Relaxed structures from a DFT study of the coincidence interface of Mo(110) with Ti-terminated TiN(111)

They can include metastable forms and reference structures, such as a clean host or a free molecule. Learned potentials proposed many of the starting structures, and made any amorphous part.

A slab (Mo56N39Ti52), relaxed in r2SCAN with the first 26 atoms held:
147
Lattice="7.2762 2.5725 0 -1.819 12.8626 0 0 0 29.336" pbc="T T F"
N 1.446 0.858 22.116
N -0.093 3.43 22.116
N 2.845 3.43 22.116
N 5.784 3.43 22.116
N 1.306 6.003 22.116
N 4.244 6.003 22.116
N -0.233 8.575 22.116
N 2.705 8.575 22.116
N 5.644 8.575 22.116
N 1.166 11.148 22.116
N 4.105 11.148 22.116
N 2.565 13.72 22.116
N 5.504 13.72 22.116
Ti 0 0 23.337
Ti 1.399 2.573 23.337
Ti 4.338 2.573 23.337
Ti -0.14 5.145 23.337
Ti 2.799 5.145 23.337
Ti 5.737 5.145 23.337
Ti 1.259 7.718 23.337
Ti 4.198 7.718 23.337
Ti -0.28 10.29 23.337
Ti 2.659 10.29 23.337
Ti 5.597 10.29 23.337
Ti 1.119 12.863 23.337
Ti 4.058 12.863 23.337
Mo 1.815 2.528 7.09
Mo 4.542 2.528 7.091
Mo 0.908 5.098 7.079
Mo 3.637 5.099 7.082
Mo 6.365 5.101 7.087
Mo -0.009 7.671 7.071
Mo 2.723 7.671 7.073
Mo 5.454 7.671 7.075
Mo -0.925 10.245 7.075
Mo 1.804 10.245 7.072
Mo 4.535 10.244 7.071
Mo 0.897 12.816 7.085
Mo 3.623 12.816 7.08
Mo 5.448 15.389 7.089
Mo 0.903 1.242 9.221
Mo -0.008 3.81 9.21
Mo 2.719 3.811 9.216
Mo 5.448 3.813 9.219
Mo 1.814 6.383 9.198
Mo 4.542 6.383 9.204
Mo 0.899 8.961 9.194
Mo 3.629 8.959 9.193
Mo 6.36 8.957 9.195
Mo -0.002 11.536 9.21
Mo 2.723 11.537 9.203
Mo 5.448 11.536 9.197
Mo 1.815 14.106 9.218
Mo 4.546 14.108 9.215
Mo 0.885 5.098 11.442
Mo -0.003 7.673 11.411
Mo 2.715 7.672 11.415
Mo 5.435 7.672 11.427
Mo 4.555 10.248 11.418
Mo -0.899 10.254 11.44
Mo 1.831 10.251 11.43
Mo 3.646 12.827 11.45
Mo 1.808 2.52 11.463
Mo 4.543 2.523 11.465
Mo 3.616 5.095 11.453
Mo 6.35 5.093 11.46
Mo 0.915 12.822 11.458
Mo 5.458 15.39 11.463
Mo 0.916 8.98 13.636
Mo 2.805 11.571 13.644
Mo 5.506 11.568 13.628
Mo 0.903 1.238 13.686
Mo -0.071 3.775 13.659
Mo 2.667 3.782 13.669
Mo 5.418 3.796 13.68
Mo 4.478 6.349 13.657
Mo 1.757 6.361 13.663
Mo 6.315 8.948 13.669
Mo 3.606 8.962 13.658
Mo 0.08 11.566 13.665
Mo 1.85 14.115 13.686
Mo 4.61 14.128 13.68
Ti 0.019 0.008 16.014
Ti 1.494 2.586 16.013
Ti 4.398 2.583 16.013
Ti -0.039 5.155 16.031
Ti 2.918 5.157 16.021
Ti 5.854 5.159 16.015
Ti 1.284 7.711 16.041
Ti 4.266 7.72 16.039
Ti -0.346 10.282 16.021
Ti 2.604 10.277 16.031
Ti 5.575 10.277 16.038
Ti 1.097 12.866 16.014
Ti 4.004 12.861 16.015
N 0.001 1.732 17.206
N 2.919 1.725 17.21
N 1.419 4.313 17.198
N 4.353 4.31 17.201
N -0.172 6.876 17.205
N 2.793 6.882 17.2
N 5.75 6.886 17.197
N 1.189 9.437 17.21
N 4.143 9.442 17.21
N -0.338 12.005 17.213
N 2.588 12.003 17.213
N 5.521 12.005 17.211
N 4.018 14.582 17.213
Ti 1.447 0.867 18.409
Ti -0.063 3.449 18.411
Ti 2.869 3.446 18.411
Ti 5.797 3.442 18.411
Ti 1.336 6.024 18.412
Ti 4.277 6.024 18.411
Ti -0.238 8.583 18.407
Ti 2.713 8.588 18.411
Ti 5.664 8.593 18.413
Ti 1.149 11.15 18.403
Ti 4.091 11.152 18.405
Ti 2.557 13.726 18.407
Ti 5.488 13.723 18.404
N 0.01 0.003 19.67
N 1.42 2.578 19.668
N 4.354 2.577 19.669
N -0.122 5.153 19.669
N 2.82 5.153 19.668
N 5.76 5.152 19.668
N 1.264 7.725 19.672
N 4.209 7.725 19.671
N -0.285 10.292 19.673
N 2.653 10.294 19.674
N 5.595 10.296 19.673
N 1.123 12.864 19.671
N 4.056 12.864 19.672
Ti -0.036 1.719 20.942
Ti 2.901 1.718 20.942
Ti 1.364 4.292 20.941
Ti 4.302 4.292 20.942
Ti -0.177 6.862 20.943
Ti 2.763 6.863 20.942
Ti 5.702 6.864 20.942
Ti 1.218 9.434 20.944
Ti 4.158 9.434 20.944
Ti -0.32 12.007 20.943
Ti 2.617 12.006 20.943
Ti 5.555 12.006 20.944
Ti 4.019 14.58 20.942

A slab (Mo55N39Ti52), relaxed in r2SCAN with the first 26 atoms held:
146
Lattice="7.2762 2.5725 0 -1.819 12.8626 0 0 0 29.336" pbc="T T F"
N 1.446 0.858 22.116
N -0.093 3.43 22.116
N 2.845 3.43 22.116
N 5.784 3.43 22.116
N 1.306 6.003 22.116
N 4.244 6.003 22.116
N -0.233 8.575 22.116
N 2.705 8.575 22.116
N 5.644 8.575 22.116
N 1.166 11.148 22.116
N 4.105 11.148 22.116
N 2.565 13.72 22.116
N 5.504 13.72 22.116
Ti 0 0 23.337
Ti 1.399 2.573 23.337
Ti 4.338 2.573 23.337
Ti -0.14 5.145 23.337
Ti 2.799 5.145 23.337
Ti 5.737 5.145 23.337
Ti 1.259 7.718 23.337
Ti 4.198 7.718 23.337
Ti -0.28 10.29 23.337
Ti 2.659 10.29 23.337
Ti 5.597 10.29 23.337
Ti 1.119 12.863 23.337
Ti 4.058 12.863 23.337
Mo -0.124 2.542 7.123
Mo 5.326 2.539 7.123
Mo 2.632 2.565 7.138
Mo 1.696 5.095 7.12
Mo 4.423 5.103 7.141
Mo 6.213 7.64 7.134
Mo 0.782 7.661 7.135
Mo 3.521 7.67 7.115
Mo 5.324 10.244 7.126
Mo -0.122 10.251 7.127
Mo 2.598 10.252 7.129
Mo -1.031 12.837 7.141
Mo 1.706 12.828 7.132
Mo 4.431 12.819 7.132
Mo 1.69 1.236 9.24
Mo 0.785 3.817 9.243
Mo -0.117 6.398 9.237
Mo 1.697 8.966 9.241
Mo 5.332 14.106 9.246
Mo 3.511 3.814 9.257
Mo 6.231 3.821 9.265
Mo 2.615 6.389 9.258
Mo 5.333 6.392 9.257
Mo -1.031 8.967 9.258
Mo 4.43 8.962 9.252
Mo 0.784 11.533 9.261
Mo 3.515 11.537 9.253
Mo 2.601 14.111 9.257
Mo -0.148 2.532 11.438
Mo 1.733 5.101 11.438
Mo 6.27 7.673 11.449
Mo 2.577 2.536 11.457
Mo 5.301 2.543 11.475
Mo 0.808 7.676 11.476
Mo 3.544 7.676 11.465
Mo -0.121 10.245 11.49
Mo 2.62 10.235 11.488
Mo 5.354 10.255 11.486
Mo -1.06 12.822 11.485
Mo 1.676 12.814 11.492
Mo 4.413 12.827 11.49
Mo 6.147 3.802 13.638
Mo 2.669 6.407 13.608
Mo 5.326 6.377 13.622
Mo 1.629 1.21 13.679
Mo 0.739 3.813 13.678
Mo 3.444 3.829 13.663
Mo -0.046 6.425 13.66
Mo -0.991 8.975 13.697
Mo 1.773 8.983 13.692
Mo 4.521 8.985 13.667
Mo 0.758 11.519 13.695
Mo 3.522 11.533 13.701
Mo 2.53 14.075 13.666
Mo 5.276 14.082 13.687
Ti 1.48 2.581 16.048
Ti 4.447 2.591 16.017
Ti -0.187 5.132 16.039
Ti 2.786 5.126 16.03
Ti 5.78 5.155 16.024
Ti 1.201 7.714 16.017
Ti 4.136 7.705 16.012
Ti -0.23 10.301 16.019
Ti 2.667 10.296 16.017
Ti 5.566 10.292 16.018
Ti -1.701 12.879 16.017
Ti 1.232 12.878 16.019
Ti 4.143 12.877 16.016
N -0.002 1.741 17.195
N 2.956 1.743 17.199
N 1.35 4.302 17.213
N 4.313 4.308 17.197
N -0.211 6.859 17.216
N 2.724 6.861 17.204
N 5.669 6.866 17.21
N 1.214 9.436 17.217
N 4.136 9.43 17.213
N -0.271 12.029 17.204
N 2.654 12.021 17.211
N 5.572 12.015 17.214
N 4.075 14.605 17.199
Ti 1.475 0.879 18.413
Ti -0.083 3.443 18.413
Ti 2.87 3.448 18.414
Ti 5.815 3.454 18.407
Ti 1.295 6.008 18.407
Ti 4.242 6.014 18.405
Ti -0.244 8.58 18.409
Ti 2.69 8.576 18.402
Ti 5.626 8.578 18.405
Ti 1.177 11.161 18.413
Ti 4.103 11.157 18.411
Ti 2.594 13.742 18.41
Ti 5.525 13.737 18.412
N 0.021 0.009 19.668
N 1.413 2.581 19.671
N 4.357 2.582 19.667
N -0.144 5.15 19.673
N 2.799 5.152 19.672
N 5.743 5.152 19.671
N 1.257 7.719 19.672
N 4.193 7.72 19.672
N -0.266 10.295 19.67
N 2.667 10.292 19.671
N 5.599 10.292 19.673
N 1.142 12.871 19.668
N 4.077 12.868 19.669
Ti -0.036 1.719 20.942
Ti 2.903 1.719 20.942
Ti 1.361 4.289 20.944
Ti 4.301 4.291 20.942
Ti -0.182 6.861 20.944
Ti 2.757 6.861 20.943
Ti 5.696 6.861 20.943
Ti 1.22 9.435 20.942
Ti 4.157 9.434 20.943
Ti -0.316 12.01 20.943
Ti 2.622 12.01 20.943
Ti 5.559 12.009 20.944
Ti 4.023 14.583 20.94

A slab (Mo57N39Ti52), relaxed in r2SCAN with the first 26 atoms held:
148
Lattice="7.2762 2.5725 0 -1.819 12.8626 0 0 0 29.336" pbc="T T F"
N 1.446 0.858 22.116
N -0.093 3.43 22.116
N 2.845 3.43 22.116
N 5.784 3.43 22.116
N 1.306 6.003 22.116
N 4.244 6.003 22.116
N -0.233 8.575 22.116
N 2.705 8.575 22.116
N 5.644 8.575 22.116
N 1.166 11.148 22.116
N 4.105 11.148 22.116
N 2.565 13.72 22.116
N 5.504 13.72 22.116
Ti 0 0 23.337
Ti 1.399 2.573 23.337
Ti 4.338 2.573 23.337
Ti -0.14 5.145 23.337
Ti 2.799 5.145 23.337
Ti 5.737 5.145 23.337
Ti 1.259 7.718 23.337
Ti 4.198 7.718 23.337
Ti -0.28 10.29 23.337
Ti 2.659 10.29 23.337
Ti 5.597 10.29 23.337
Ti 1.119 12.863 23.337
Ti 4.058 12.863 23.337
Mo 1.819 2.531 6.961
Mo 4.551 2.531 6.968
Mo 0.907 5.104 6.975
Mo 3.633 5.103 6.97
Mo 6.364 5.106 6.964
Mo -0.001 7.669 6.974
Mo 2.724 7.675 6.969
Mo 5.457 7.677 6.965
Mo -0.901 10.231 6.966
Mo 1.819 10.24 6.962
Mo 4.55 10.244 6.964
Mo 0.906 12.815 6.965
Mo 3.651 12.817 6.961
Mo 5.458 15.393 6.956
Mo 0.909 1.246 9.083
Mo 0.002 3.803 9.09
Mo 2.716 3.814 9.096
Mo 5.453 3.812 9.085
Mo 1.807 6.386 9.105
Mo 4.529 6.377 9.081
Mo 0.916 8.959 9.097
Mo 3.639 8.96 9.084
Mo 6.364 8.958 9.091
Mo 0.008 11.544 9.078
Mo 2.749 11.54 9.084
Mo 5.467 11.54 9.101
Mo 1.822 14.114 9.08
Mo 4.558 14.11 9.083
Mo 1.823 2.506 11.331
Mo 4.55 2.521 11.338
Mo 6.346 5.047 11.323
Mo 3.602 5.056 11.316
Mo 5.409 7.596 11.252
Mo 2.712 7.668 11.35
Mo -0.872 10.304 11.322
Mo 1.874 10.321 11.255
Mo -1.814 12.83 11.324
Mo 0.929 12.857 11.323
Mo 3.649 12.867 11.303
Mo 0.87 5.066 11.365
Mo 0.012 7.688 11.359
Mo 4.585 10.255 11.356
Mo 1.203 9.387 13.54
Mo 5.342 11.81 13.524
Mo 0.942 1.211 13.608
Mo 0.063 3.56 13.589
Mo 2.722 3.737 13.603
Mo 5.44 3.768 13.598
Mo 4.431 6.18 13.572
Mo 1.854 6.305 13.615
Mo 3.633 8.996 13.558
Mo 0.063 11.683 13.563
Mo 2.785 11.687 13.575
Mo 1.864 14.145 13.607
Mo 4.599 14.191 13.61
Mo 5.987 8.16 13.69
Mo -0.224 7.621 14.067
Ti 0.025 0.019 15.996
Ti 1.491 2.596 15.995
Ti 4.398 2.593 15.989
Ti -0.043 5.191 16.044
Ti 2.906 5.153 16.023
Ti 5.839 5.186 15.981
Ti -0.337 10.262 15.973
Ti 1.109 12.88 15.991
Ti 4.006 12.883 16.008
Ti 1.323 7.743 16.129
Ti 4.231 7.705 16.059
Ti 2.636 10.297 16.055
Ti 5.557 10.27 16.108
N -0.006 1.736 17.175
N 2.921 1.728 17.186
N 1.415 4.305 17.193
N 4.353 4.305 17.181
N 2.798 6.853 17.232
N 5.744 6.884 17.192
N 4.131 9.423 17.236
N 1.196 9.463 17.22
N -0.332 12.005 17.18
N 2.593 12.014 17.205
N 5.526 12.015 17.206
N 4.024 14.591 17.193
N -0.163 6.881 17.262
Ti 1.448 0.867 18.392
Ti -0.065 3.439 18.401
Ti 2.87 3.437 18.402
Ti 5.799 3.439 18.392
Ti 1.337 6.006 18.433
Ti 4.278 6.012 18.413
Ti -0.235 8.591 18.422
Ti 2.714 8.585 18.436
Ti 5.653 8.581 18.431
Ti 1.146 11.164 18.392
Ti 4.091 11.157 18.411
Ti 2.559 13.727 18.393
Ti 5.495 13.728 18.384
N 0.011 0.005 19.66
N 1.42 2.576 19.661
N 4.356 2.579 19.662
N -0.124 5.146 19.673
N 2.822 5.145 19.672
N 5.763 5.147 19.664
N 1.262 7.722 19.686
N 4.211 7.719 19.682
N -0.285 10.301 19.671
N 2.652 10.299 19.677
N 5.595 10.298 19.681
N 1.122 12.871 19.664
N 4.058 12.87 19.666
Ti -0.036 1.717 20.938
Ti 2.9 1.718 20.937
Ti 1.365 4.289 20.943
Ti 4.303 4.29 20.94
Ti -0.177 6.863 20.948
Ti 2.764 6.864 20.948
Ti 5.703 6.861 20.946
Ti 1.218 9.438 20.948
Ti 4.159 9.437 20.95
Ti -0.321 12.009 20.937
Ti 2.616 12.009 20.942
Ti 5.554 12.01 20.943
Ti 4.018 14.581 20.937

A slab (Mo56N39Ti52), relaxed in r2SCAN with the first 26 atoms held:
147
Lattice="7.2762 2.5725 0 -1.819 12.8626 0 0 0 29.336" pbc="T T F"
N 1.446 0.858 22.116
N -0.093 3.43 22.116
N 2.845 3.43 22.116
N 5.784 3.43 22.116
N 1.306 6.003 22.116
N 4.244 6.003 22.116
N -0.233 8.575 22.116
N 2.705 8.575 22.116
N 5.644 8.575 22.116
N 1.166 11.148 22.116
N 4.105 11.148 22.116
N 2.565 13.72 22.116
N 5.504 13.72 22.116
Ti 0 0 23.337
Ti 1.399 2.573 23.337
Ti 4.338 2.573 23.337
Ti -0.14 5.145 23.337
Ti 2.799 5.145 23.337
Ti 5.737 5.145 23.337
Ti 1.259 7.718 23.337
Ti 4.198 7.718 23.337
Ti -0.28 10.29 23.337
Ti 2.659 10.29 23.337
Ti 5.597 10.29 23.337
Ti 1.119 12.863 23.337
Ti 4.058 12.863 23.337
Mo 1.397 2.533 7.088
Mo 4.123 2.532 7.084
Mo 6.849 2.531 7.079
Mo 0.495 5.106 7.086
Mo 3.222 5.107 7.089
Mo 5.947 5.107 7.09
Mo -0.416 7.677 7.074
Mo 2.315 7.677 7.078
Mo 5.044 7.677 7.082
Mo 1.397 10.25 7.07
Mo 4.129 10.25 7.071
Mo -1.334 10.25 7.07
Mo 0.482 12.823 7.074
Mo 3.211 12.823 7.071
Mo 0.494 1.25 9.214
Mo 3.222 1.251 9.209
Mo -0.423 3.818 9.219
Mo 2.308 3.82 9.22
Mo 5.04 3.821 9.218
Mo 1.397 6.387 9.209
Mo 4.124 6.389 9.215
Mo 0.489 8.962 9.194
Mo 3.219 8.96 9.197
Mo 5.947 8.96 9.203
Mo -0.422 11.541 9.196
Mo 2.305 11.539 9.193
Mo 5.034 11.537 9.193
Mo 4.129 14.114 9.203
Mo 6.869 2.541 11.449
Mo -0.436 7.676 11.427
Mo 2.29 7.675 11.441
Mo 1.402 10.25 11.41
Mo 4.119 10.249 11.414
Mo -1.317 10.252 11.417
Mo 0.505 12.831 11.44
Mo 3.235 12.828 11.429
Mo 1.405 2.532 11.463
Mo 4.138 2.537 11.457
Mo 0.478 5.097 11.459
Mo 3.213 5.097 11.463
Mo 5.947 5.1 11.464
Mo 5.021 7.672 11.452
Mo -0.367 11.571 13.629
Mo 2.319 11.556 13.636
Mo 4.207 14.147 13.644
Mo 0.556 1.268 13.679
Mo 3.302 1.279 13.664
Mo -0.455 3.798 13.68
Mo 2.306 3.814 13.686
Mo 5.072 3.828 13.686
Mo 1.333 6.351 13.659
Mo 4.071 6.357 13.669
Mo 3.161 8.937 13.663
Mo 5.882 8.925 13.656
Mo 0.442 8.951 13.668
Mo 5.01 11.537 13.658
Ti 1.418 2.582 16.014
Ti 4.316 2.578 16.014
Ti 7.224 2.572 16.016
Ti -0.022 5.161 16.015
Ti 2.894 5.16 16.013
Ti 5.797 5.157 16.014
Ti 1.362 7.729 16.031
Ti 4.318 7.731 16.021
Ti -0.299 10.279 16.038
Ti 2.686 10.285 16.041
Ti 5.667 10.294 16.039
Ti 1.055 12.857 16.021
Ti 4.005 12.851 16.03
N -0.039 1.721 17.213
N 2.882 1.717 17.214
N 1.401 4.305 17.206
N 4.319 4.299 17.211
N -0.126 6.887 17.197
N 2.819 6.887 17.198
N 5.753 6.883 17.202
N 1.229 9.45 17.205
N 4.193 9.455 17.2
N -0.355 12.006 17.211
N 2.589 12.011 17.21
N 5.543 12.017 17.209
N 3.988 14.577 17.212
Ti 1.431 0.861 18.404
Ti -0.079 3.443 18.41
Ti 2.848 3.44 18.409
Ti 5.776 3.437 18.407
Ti 1.337 6.022 18.411
Ti 4.268 6.019 18.411
Ti -0.212 8.594 18.413
Ti 2.736 8.597 18.412
Ti 5.677 8.597 18.411
Ti 1.163 11.157 18.408
Ti 4.113 11.162 18.412
Ti 2.549 13.723 18.403
Ti 5.491 13.725 18.405
N 1.41 2.576 19.67
N 4.342 2.575 19.671
N 7.275 2.574 19.672
N 5.754 5.15 19.669
N -0.117 5.153 19.668
N 2.82 5.151 19.668
N 1.277 7.726 19.669
N 4.22 7.726 19.668
N -0.281 10.296 19.673
N 2.663 10.298 19.672
N 5.609 10.298 19.671
N 1.115 12.865 19.673
N 4.053 12.867 19.673
Ti -0.039 1.718 20.943
Ti 2.898 1.717 20.943
Ti 1.363 4.292 20.942
Ti 4.3 4.291 20.943
Ti -0.175 6.864 20.942
Ti 2.763 6.865 20.942
Ti 5.702 6.865 20.942
Ti 1.222 9.435 20.943
Ti 4.162 9.436 20.942
Ti -0.322 12.006 20.944
Ti 2.617 12.006 20.944
Ti 5.558 12.007 20.944
Ti 4.016 14.579 20.943

A periodic cell (Mo84N39Ti52), relaxed in r2SCAN with the first 40 atoms held:
175
Lattice="7.2762 2.5725 0 -1.819 12.8626 0 1.4082 1.3979 23.1221" pbc="T T T"
Mo 1.821 2.499 1.219
Mo 4.523 2.499 1.202
Mo 1.017 5.119 1.181
Mo 3.724 5.103 1.194
Mo 6.411 5.084 1.216
Mo 0.126 7.723 1.191
Mo 2.852 7.72 1.191
Mo 5.574 7.708 1.184
Mo -0.847 10.262 1.163
Mo 1.915 10.277 1.171
Mo 4.665 10.289 1.182
Mo 0.903 12.806 1.167
Mo 3.664 12.819 1.162
Mo 5.431 15.368 1.181
N 3.259 3.461 20.764
N 6.189 3.461 20.763
N 1.681 6.017 20.769
N 4.643 6.024 20.765
N 7.595 6.029 20.765
N 3.031 8.578 20.782
N 5.992 8.583 20.776
N 7.358 11.148 20.782
N 1.496 11.155 20.774
N 4.421 11.15 20.779
N 0.016 13.747 20.763
N 2.935 13.741 20.765
N 5.852 13.734 20.769
Ti 3.209 5.189 21.939
Ti 6.176 5.189 21.947
Ti 1.546 7.737 21.945
Ti 4.521 7.745 21.938
Ti 7.502 7.755 21.937
Ti 1.846 2.611 21.957
Ti 4.768 2.605 21.964
Ti 2.92 10.304 21.964
Ti 5.861 10.306 21.956
Ti 1.472 12.885 21.967
Ti 4.369 12.88 21.968
Ti 7.275 12.877 21.968
Ti 5.852 15.462 21.967
Mo 0.954 1.246 3.408
Mo 0.058 3.825 3.438
Mo 2.776 3.824 3.43
Mo 5.501 3.821 3.418
Mo 1.898 6.398 3.422
Mo 4.617 6.398 3.434
Mo 0.982 8.977 3.386
Mo 3.717 8.975 3.394
Mo 6.449 8.972 3.407
Mo 0.051 11.545 3.382
Mo 2.786 11.549 3.38
Mo 5.522 11.55 3.381
Mo 1.865 14.11 3.398
Mo 4.596 14.114 3.388
Mo 1.878 2.536 5.638
Mo 4.603 2.536 5.632
Mo 0.97 5.112 5.638
Mo 3.7 5.11 5.641
Mo 6.428 5.108 5.641
Mo 0.063 7.687 5.621
Mo 2.79 7.687 5.627
Mo 5.517 7.687 5.633
Mo -0.848 10.257 5.61
Mo 1.882 10.258 5.612
Mo 4.612 10.259 5.616
Mo 0.964 12.828 5.617
Mo 3.696 12.829 5.612
Mo 5.511 15.4 5.625
Mo 0.97 8.972 7.845
Mo 3.699 8.97 7.85
Mo 0.063 11.548 7.85
Mo 2.789 11.548 7.845
Mo 5.517 11.547 7.843
Mo 0.975 1.255 7.87
Mo 0.057 3.825 7.872
Mo 2.787 3.826 7.875
Mo 5.519 3.827 7.874
Mo 1.878 6.396 7.862
Mo 4.605 6.397 7.867
Mo 6.427 8.969 7.856
Mo 1.887 14.118 7.863
Mo 4.614 14.119 7.856
Mo 1.887 10.258 10.049
Mo 4.603 10.258 10.048
Mo 1.887 2.536 10.104
Mo 4.62 2.541 10.1
Mo 0.955 5.107 10.097
Mo 3.691 5.105 10.102
Mo 6.428 5.106 10.105
Mo 0.045 7.685 10.058
Mo 2.768 7.684 10.073
Mo 5.497 7.682 10.087
Mo 0.985 12.837 10.081
Mo 3.716 12.836 10.071
Mo 6.443 12.833 10.059
Mo 5.531 15.407 10.091
Mo 1.026 1.272 12.321
Mo 2.773 3.816 12.32
Mo 5.538 3.831 12.323
Mo 1.814 6.36 12.293
Mo 4.546 6.363 12.299
Mo 7.291 6.374 12.31
Mo 6.366 8.939 12.296
Mo 0.929 8.97 12.301
Mo 3.645 8.954 12.303
Mo 0.132 11.585 12.271
Mo 2.822 11.578 12.265
Mo 5.506 11.56 12.283
Mo 1.961 14.147 12.31
Mo 4.697 14.155 12.292
Ti 1.813 2.598 14.639
Ti 4.708 2.593 14.64
Ti 0.351 5.176 14.646
Ti 3.279 5.177 14.64
Ti 6.189 5.175 14.639
Ti 1.427 12.872 14.647
Ti 5.789 15.45 14.642
Ti 1.71 7.742 14.665
Ti 4.678 7.747 14.655
Ti 0.046 10.291 14.666
Ti 3.025 10.295 14.67
Ti 6.009 10.304 14.67
Ti 4.363 12.866 14.657
N 1.779 4.328 15.831
N 4.7 4.322 15.836
N 7.618 4.315 15.841
N 0.23 6.901 15.827
N 3.185 6.905 15.825
N 6.126 6.904 15.826
N 1.578 9.461 15.84
N 4.543 9.468 15.833
N 0.012 12.019 15.843
N 2.948 12.022 15.842
N 5.896 12.028 15.842
N 1.441 14.599 15.843
N 4.361 14.593 15.844
Ti 3.225 3.464 17.04
Ti 6.151 3.458 17.039
Ti 1.705 6.047 17.045
Ti 4.643 6.045 17.043
Ti 7.574 6.042 17.042
Ti 0.139 8.606 17.05
Ti 3.09 8.613 17.049
Ti 6.039 8.617 17.047
Ti 1.516 11.169 17.043
Ti 4.464 11.173 17.047
Ti -0.017 13.743 17.038
Ti 2.914 13.74 17.038
Ti 5.85 13.74 17.04
N 1.794 2.598 18.298
N 4.722 2.597 18.301
N 3.2 5.169 18.295
N 6.139 5.17 18.296
N 1.632 7.74 18.305
N 4.583 7.741 18.299
N 7.532 7.741 18.297
N 0.068 10.311 18.312
N 3.01 10.312 18.311
N 5.957 10.313 18.309
N 1.478 12.884 18.308
N 4.408 12.883 18.311
N 5.828 15.457 18.305
Ti 1.749 4.31 19.562
Ti 4.694 4.313 19.566
Ti 7.633 4.314 19.568
Ti 3.125 6.872 19.557
Ti 6.077 6.878 19.559
Ti 1.563 9.434 19.563
Ti 4.504 9.435 19.56
Ti 7.45 9.439 19.558
Ti 0.048 12.019 19.567
Ti 2.974 12.013 19.566
Ti 5.904 12.009 19.565
Ti 1.47 14.602 19.569
Ti 4.399 14.597 19.568
